Relaxed structures from a DFT study of AlMeCl2 adsorbed on α-cristobalite SiO2(101) with 4.9 single silanols per nm²

They can include metastable forms and reference structures, such as a clean host or a free molecule. Learned potentials proposed many of the starting structures, and made any amorphous part.

A slab (AlCCl2H19O64Si32), relaxed in r2SCAN+rVV10 with the first 40 atoms held:
119
Lattice="12.8567 0 0 -2.0524 12.6918 0 0 0 29" pbc="T T F"
H 7.08 2.814 5
H 3.353 5.987 5
H -0.375 9.16 5
H 8.755 12.333 5
H 1.73 0.184 5.474
H 10.859 3.357 5.474
H 7.132 6.53 5.474
H 3.405 9.703 5.474
O 5.86 1.102 6.332
O 2.133 4.275 6.332
O 11.262 7.448 6.332
O 7.535 10.621 6.332
Si 6.589 2.542 6.355
Si 2.862 5.715 6.355
Si -0.866 8.888 6.355
Si 8.264 12.061 6.355
Si 2.254 0.294 6.843
O 9.267 0.518 6.773
Si 11.383 3.467 6.843
O 5.539 3.691 6.773
Si 7.656 6.64 6.843
O 1.812 6.864 6.773
Si 3.929 9.813 6.843
O 10.941 10.037 6.773
O 0 2.816 6.898
O 9.129 5.989 6.898
O 5.402 9.162 6.898
O 1.675 12.335 6.898
Si 5.232 0.017 7.345
O 2.383 1.84 7.29
Si 1.505 3.19 7.345
O 11.512 5.013 7.29
Si 10.634 6.363 7.345
O 7.785 8.186 7.29
Si 6.907 9.536 7.345
O 4.058 11.358 7.29
O 7.806 2.577 7.414
O 4.078 5.75 7.414
O 0.351 8.923 7.414
O 9.48 12.096 7.414
Si 5.372 4.889 7.85
Si 9.104 1.72 7.854
O 10.409 2.673 7.864
O 6.679 5.842 7.865
Si 1.652 8.065 7.853
O 2.953 9.021 7.865
Si 10.781 11.241 7.857
O -0.772 12.193 7.862
O 5.257 0.656 8.824
O 1.565 3.845 8.813
O 10.636 6.976 8.841
O 6.927 10.164 8.83
O 5.124 4.298 9.33
O 8.907 1.162 9.357
O 1.47 7.492 9.357
O 10.598 10.709 9.373
O 0.116 2.115 10.153
Si 0.893 3.533 10.232
O 1.801 11.636 10.234
Si 4.605 0.38 10.268
O 9.15 5.333 10.261
Si 9.971 6.725 10.293
O 5.511 8.472 10.257
Si 6.278 9.9 10.28
O 3.559 1.559 10.618
O -0.165 4.711 10.571
O 5.251 11.1 10.624
O 9.02 7.965 10.674
Si 9.386 1.359 10.892
Si 5.646 4.464 10.852
Si 1.966 7.678 10.89
Si 11.079 10.9 10.912
O 7.108 3.806 10.993
O 10.874 0.766 11.096
O 3.435 7.072 11.128
O -0.302 10.293 11.132
O 5.795 6.023 11.242
Si 12.412 1.15 11.337
O 9.495 2.915 11.313
O 2.043 9.229 11.311
O -1.669 12.461 11.341
O 5.77 0.416 11.388
O 2.025 3.563 11.38
Si 8.61 4.271 11.371
O 11.168 6.672 11.393
Si 4.993 7.416 11.383
O 7.44 9.931 11.4
Si 1.249 10.632 11.389
Si -0.343 5.862 11.677
O 8.364 0.534 11.835
Si 3.34 2.693 11.757
O 4.611 3.687 11.827
O 0.917 6.843 11.817
Si 8.772 9.104 11.806
Si 5.032 12.24 11.757
O 10.038 10.11 11.855
O -0.244 1.989 12.738
O 8.713 5.012 12.796
O 1.475 11.343 12.837
O 5.22 8.064 12.856
H -0.498 4.007 12.976
O -0.507 4.982 13.11
H 0.614 1.867 13.171
O 2.97 1.993 13.177
H 6.109 7.984 13.226
O 8.42 8.464 13.248
H 2.369 11.278 13.201
O 4.665 11.555 13.186
H 3.325 1.114 13.35
H 5.142 10.761 13.448
H 9.084 4.585 13.584
H 9.103 7.958 13.71
Cl 11.241 7.461 14.616
Al 11.955 5.458 14.914
Cl 10.371 4.051 15.303
H 1.51 5.892 15.581
H 1.089 4.208 15.89
C 0.715 5.235 15.942
H 0.56 5.464 16.999

A slab (AlCCl2H19O64Si32), relaxed in r2SCAN+rVV10 with the first 40 atoms held:
119
Lattice="12.8567 0 0 -2.0524 12.6918 0 0 0 29" pbc="T T F"
H 7.08 2.814 5
H 3.353 5.987 5
H -0.375 9.16 5
H 8.755 12.333 5
H 1.73 0.184 5.474
H 10.859 3.357 5.474
H 7.132 6.53 5.474
H 3.405 9.703 5.474
O 5.86 1.102 6.332
O 2.133 4.275 6.332
O 11.262 7.448 6.332
O 7.535 10.621 6.332
Si 6.589 2.542 6.355
Si 2.862 5.715 6.355
Si -0.866 8.888 6.355
Si 8.264 12.061 6.355
Si 2.254 0.294 6.843
O 9.267 0.518 6.773
Si 11.383 3.467 6.843
O 5.539 3.691 6.773
Si 7.656 6.64 6.843
O 1.812 6.864 6.773
Si 3.929 9.813 6.843
O 10.941 10.037 6.773
O 0 2.816 6.898
O 9.129 5.989 6.898
O 5.402 9.162 6.898
O 1.675 12.335 6.898
Si 5.232 0.017 7.345
O 2.383 1.84 7.29
Si 1.505 3.19 7.345
O 11.512 5.013 7.29
Si 10.634 6.363 7.345
O 7.785 8.186 7.29
Si 6.907 9.536 7.345
O 4.058 11.358 7.29
O 7.806 2.577 7.414
O 4.078 5.75 7.414
O 0.351 8.923 7.414
O 9.48 12.096 7.414
Si 10.774 11.235 7.85
Si 9.107 1.719 7.853
O 10.408 2.675 7.865
Si 5.379 4.895 7.857
O 6.682 5.848 7.862
Si 1.649 8.066 7.854
O 2.955 9.019 7.864
O -0.776 12.188 7.865
O 5.234 0.63 8.842
O 1.526 3.818 8.83
O 10.659 7.002 8.824
O 6.967 10.191 8.813
O 10.526 10.645 9.33
O 8.924 1.145 9.357
O 5.197 4.363 9.373
O 1.453 7.508 9.357
O 9.255 5.292 10.235
O 5.518 8.462 10.153
Si 6.295 9.88 10.232
Si 4.57 0.379 10.293
O 0.108 2.127 10.256
Si 0.876 3.554 10.28
Si 10.007 6.726 10.268
O 1.696 11.679 10.26
O -0.15 4.754 10.624
O 8.962 7.906 10.62
O 5.238 11.058 10.571
O 3.618 1.619 10.674
Si 9.42 1.332 10.889
Si 5.678 4.554 10.912
Si 1.932 7.705 10.893
Si 11.048 10.811 10.853
O -0.347 10.154 10.993
O 10.89 0.726 11.127
O 7.152 3.946 11.133
O 3.419 7.113 11.097
O -1.659 12.37 11.243
O 9.499 2.884 11.309
O 5.787 6.116 11.339
Si 4.958 7.496 11.338
O 2.04 9.261 11.314
O 5.766 0.327 11.394
Si 12.447 1.071 11.382
O 2.038 3.584 11.401
Si 8.703 4.286 11.39
O 11.173 6.762 11.387
O 7.427 9.91 11.38
Si 1.156 10.618 11.371
Si 5.06 12.209 11.678
O 8.372 0.498 11.817
Si 3.37 2.759 11.807
Si -0.37 5.894 11.757
O 0.91 6.88 11.835
Si 8.742 9.04 11.757
O 10.014 10.034 11.828
O 4.636 3.765 11.854
O 5.16 8.335 12.739
O 8.931 4.995 12.838
O 1.258 11.361 12.795
O -0.184 1.721 12.855
H 4.906 10.354 12.976
O 4.896 11.328 13.111
H 0.704 1.639 13.227
O 3.02 2.119 13.249
H 9.826 4.931 13.201
O -0.737 5.207 13.185
H 6.017 8.213 13.172
O 8.372 8.342 13.178
H -0.265 4.409 13.443
H 8.733 7.467 13.357
H 1.624 10.934 13.585
H 3.704 1.614 13.711
Cl 5.842 1.116 14.619
Al 4.5 11.804 14.916
Cl 2.913 10.399 15.303
H 6.908 12.241 15.599
H 6.491 10.552 15.889
C 6.113 11.577 15.948
H 5.951 11.795 17.006

A slab (AlCCl2H19O64Si32), relaxed in r2SCAN+rVV10 with the first 40 atoms held:
119
Lattice="12.8567 0 0 -2.0524 12.6918 0 0 0 29" pbc="T T F"
H 7.08 2.814 5
H 3.353 5.987 5
H -0.375 9.16 5
H 8.755 12.333 5
H 1.73 0.184 5.474
H 10.859 3.357 5.474
H 7.132 6.53 5.474
H 3.405 9.703 5.474
O 5.86 1.102 6.332
O 2.133 4.275 6.332
O 11.262 7.448 6.332
O 7.535 10.621 6.332
Si 6.589 2.542 6.355
Si 2.862 5.715 6.355
Si -0.866 8.888 6.355
Si 8.264 12.061 6.355
Si 2.254 0.294 6.843
O 9.267 0.518 6.773
Si 11.383 3.467 6.843
O 5.539 3.691 6.773
Si 7.656 6.64 6.843
O 1.812 6.864 6.773
Si 3.929 9.813 6.843
O 10.941 10.037 6.773
O 0 2.816 6.898
O 9.129 5.989 6.898
O 5.402 9.162 6.898
O 1.675 12.335 6.898
Si 5.232 0.017 7.345
O 2.383 1.84 7.29
Si 1.505 3.19 7.345
O 11.512 5.013 7.29
Si 10.634 6.363 7.345
O 7.785 8.186 7.29
Si 6.907 9.536 7.345
O 4.058 11.358 7.29
O 7.806 2.577 7.414
O 4.078 5.75 7.414
O 0.351 8.923 7.414
O 9.48 12.096 7.414
Si 9.106 1.72 7.853
O 10.41 2.675 7.863
Si 5.374 4.89 7.851
O 6.68 5.842 7.864
Si 1.652 8.066 7.853
O 2.953 9.021 7.866
Si 10.776 11.24 7.852
O -0.771 12.187 7.864
O 5.26 0.618 8.843
O 1.574 3.841 8.815
O 10.645 6.979 8.839
O 6.935 10.171 8.825
O 5.136 4.311 9.339
O 8.922 1.159 9.354
O 1.467 7.505 9.362
O 10.542 10.7 9.355
O 0.178 2.068 10.15
Si 0.921 3.502 10.237
O 9.175 5.313 10.243
O 5.528 8.462 10.231
Si 4.652 0.362 10.313
Si 9.989 6.707 10.29
Si 6.292 9.893 10.276
O 1.809 11.638 10.318
O -0.16 4.656 10.587
O 5.262 11.08 10.638
O 3.621 1.559 10.655
O 9.029 7.933 10.687
Si 9.418 1.351 10.885
Si 5.669 4.478 10.86
Si 1.966 7.664 10.896
Si 11.069 10.854 10.877
O 7.129 3.814 10.996
O -0.32 10.197 10.991
O 10.909 0.758 11.073
O 3.447 7.075 11.108
Si 12.453 1.107 11.329
O 9.524 2.908 11.308
O 5.813 6.036 11.26
O -1.643 12.406 11.33
O 5.822 0.385 11.424
O 2.054 3.549 11.383
Si 8.639 4.261 11.364
O 11.191 6.646 11.384
Si 5.001 7.426 11.368
O 2.015 9.202 11.377
O 7.458 9.906 11.39
Si 1.193 10.594 11.387
Si -0.329 5.825 11.676
O 8.403 0.535 11.83
Si 3.379 2.701 11.775
O 4.638 3.708 11.843
O 0.94 6.794 11.814
Si 8.779 9.079 11.811
Si 5.092 12.21 11.796
O 10.055 10.073 11.857
O -0.201 1.936 12.735
O 8.758 5.015 12.781
O 5.2 8.113 12.831
O 1.303 11.334 12.833
H -0.493 3.99 12.999
O -0.499 4.965 13.122
H 0.668 1.833 13.151
O 3.005 2.022 13.206
H 6.084 8.052 13.218
O 4.914 11.526 13.246
O 8.423 8.449 13.256
H 4.939 10.565 13.297
H 3.45 1.199 13.434
H 9.107 4.59 13.579
H 1.206 10.799 13.624
H 9.101 7.938 13.719
Cl 11.345 7.516 14.571
Al -0.856 5.496 14.915
Cl 10.38 4.155 15.365
H 1.571 5.9 15.543
H 1.122 4.232 15.893
C 0.768 5.267 15.929
H 0.631 5.521 16.982
